Relaxed surfaces of Mn2GeAsCo4 (P4/mmm)

Miller indices refer to the conventional cell with roughly a = 4.1 Å, c = 5.7 Å. A slab's termination, or an adsorbate's site, needn't be the most stable one. Unless it was free, the lattice is the bulk crystal's, which may come from another functional.

A (100) slab (3 As, 12 Co, 3 Ge and 6 Mn atoms, net moment 34.7 μB), relaxed in r2SCAN with the first 8 atoms held:
24
Lattice="4.0344 0 0 0 5.7048 0 0 0 24.3661" pbc="T T F"
Mn 0 0 11.174
Co 2.017 1.437 11.174
As 0 2.852 11.174
Co 2.017 4.268 11.174
Ge 2.017 0 13.192
Co 0 1.437 13.192
Mn 2.017 2.852 13.192
Co 0 4.268 13.192
Mn 0 0 7.109
As 0 2.852 7.134
Co 2.017 1.481 7.169
Co 2.017 4.224 7.169
Ge 2.017 0 9.122
Co 0 1.438 9.17
Mn 2.017 2.852 9.168
Co 0 4.267 9.17
Mn 0 0 15.176
Co 2.017 1.445 15.204
Co 2.017 4.26 15.204
As 0 2.852 15.264
Ge 2.017 0 17.222
Co 0 1.366 17.181
Co 0 4.339 17.181
Mn 2.017 2.852 17.324

A (112) slab (6 As, 24 Co, 6 Ge and 12 Mn atoms, net moment 69.5 μB), relaxed in r2SCAN:
48
Lattice="5.7055 0 0 0 8.0683 0 0 0 24.3806" pbc="T T F"
Mn 0 0.021 7.083
Mn 0 4.021 7.098
As 2.853 8.061 7.119
Co 1.495 2.005 7.171
Co 4.21 2.005 7.171
Ge 2.853 4.045 7.177
Co 1.475 6.072 7.198
Co 4.231 6.072 7.198
Ge 0 2.014 9.125
As 0 6.06 9.121
Mn 2.853 2.013 9.19
Co 1.423 4.043 9.186
Co 4.283 4.043 9.186
Mn 2.853 6.059 9.195
Co 1.421 8.063 9.166
Co 4.284 8.063 9.166
Ge 2.853 0.001 11.172
Co 1.417 2.026 11.195
Co 4.289 2.026 11.195
Mn 0 4.037 11.186
As 2.853 4.033 11.18
Co 1.422 6.042 11.187
Co 4.283 6.042 11.187
Mn 0 8.066 11.177
Co 1.431 0.007 13.194
Co 4.275 0.007 13.194
As 0 2.016 13.201
Mn 2.853 2.012 13.195
Co 1.436 4.023 13.185
Co 4.27 4.023 13.185
Ge 0 6.048 13.209
Mn 2.853 6.052 13.203
Co 1.43 2.006 15.194
Co 4.275 2.006 15.194
Mn 0 4.036 15.191
Co 1.431 6.054 15.214
Co 4.274 6.054 15.214
Mn 0 8.059 15.185
Ge 2.853 4.035 15.256
As 2.853 8.058 15.26
Ge 0 2.004 17.203
Co 1.358 4.044 17.21
Co 4.348 4.044 17.21
Co 1.378 8.046 17.182
Co 4.328 8.046 17.182
Mn 2.853 2.028 17.283
Mn 2.853 6.028 17.298
As 0 6.056 17.261

A (113) slab (7 As, 28 Co, 7 Ge and 14 Mn atoms, net moment 83.4 μB), relaxed in r2SCAN with the first 20 atoms held:
56
Lattice="5.7055 0 0 2.8528 10.2854 0 0 0 24.9694" pbc="T T F"
Co 4.279 9.092 10.691
Co 7.132 9.092 10.691
Mn 2.853 0.79 11.096
Ge 5.706 0.79 11.096
Co 1.426 2.774 11.5
Co 4.279 2.774 11.5
Mn 2.853 4.746 11.887
As 5.706 4.746 11.887
Co 4.279 6.718 12.274
Co 7.132 6.718 12.274
Mn 2.853 8.702 12.678
Ge 5.706 8.702 12.678
Co 1.426 0.401 13.083
Co 4.279 0.401 13.083
As 2.853 2.373 13.469
Mn 5.706 2.373 13.469
Co 1.426 4.344 13.856
Co 4.279 4.344 13.856
Ge 2.853 6.328 14.26
Mn 5.706 6.328 14.26
Mn 2.853 1.588 7.138
As 5.706 1.667 7.224
Co 1.391 3.573 7.581
Co 4.314 3.573 7.581
Ge 5.706 5.526 7.91
Mn 2.853 5.555 7.904
Co 4.346 7.489 8.384
Co 7.065 7.489 8.384
Mn 2.853 9.501 8.563
As 5.706 9.497 8.72
Co 1.437 1.185 9.124
Co 4.269 1.185 9.124
Ge 2.853 3.186 9.512
Mn 5.706 3.166 9.54
Co 1.429 5.147 9.943
Co 4.277 5.147 9.943
As 2.853 7.142 10.259
Mn 5.706 7.112 10.336
Co 4.264 8.305 14.679
Co 7.147 8.305 14.679
Mn 5.706 10.273 15.039
As 2.853 10.273 15.111
Co 1.427 1.963 15.415
Co 4.279 1.963 15.415
Ge 5.706 3.916 15.81
Mn 2.853 3.992 15.787
Co 4.379 5.875 16.342
Co 7.032 5.875 16.342
Mn 2.853 7.865 16.72
As 5.706 7.923 16.654
Co 4.333 9.929 17.008
Co 7.079 9.929 17.008
Ge 2.853 1.679 17.412
Mn 5.706 1.671 17.488
Co 1.532 3.767 17.714
Co 4.173 3.767 17.714

A (001) slab (2 As, 8 Co, 2 Ge and 4 Mn atoms, net moment 24.7 μB), relaxed in r2SCAN with the first 8 atoms held:
16
Lattice="4.0344 0 0 0 4.0344 0 0 0 24.2742" pbc="T T F"
Mn 0 0 9.992
Ge 2.017 2.017 9.992
Co 2.017 0 11.429
Co 0 2.017 11.429
As 0 0 12.845
Mn 2.017 2.017 12.845
Co 2.017 0 14.26
Co 0 2.017 14.26
Mn 2.017 2.017 7.084
As 0 0 7.152
Co 2.017 0 8.553
Co 0 2.017 8.553
Mn 0 0 15.706
Ge 2.017 2.017 15.708
Co 2.017 0 17.25
Co 0 2.017 17.25
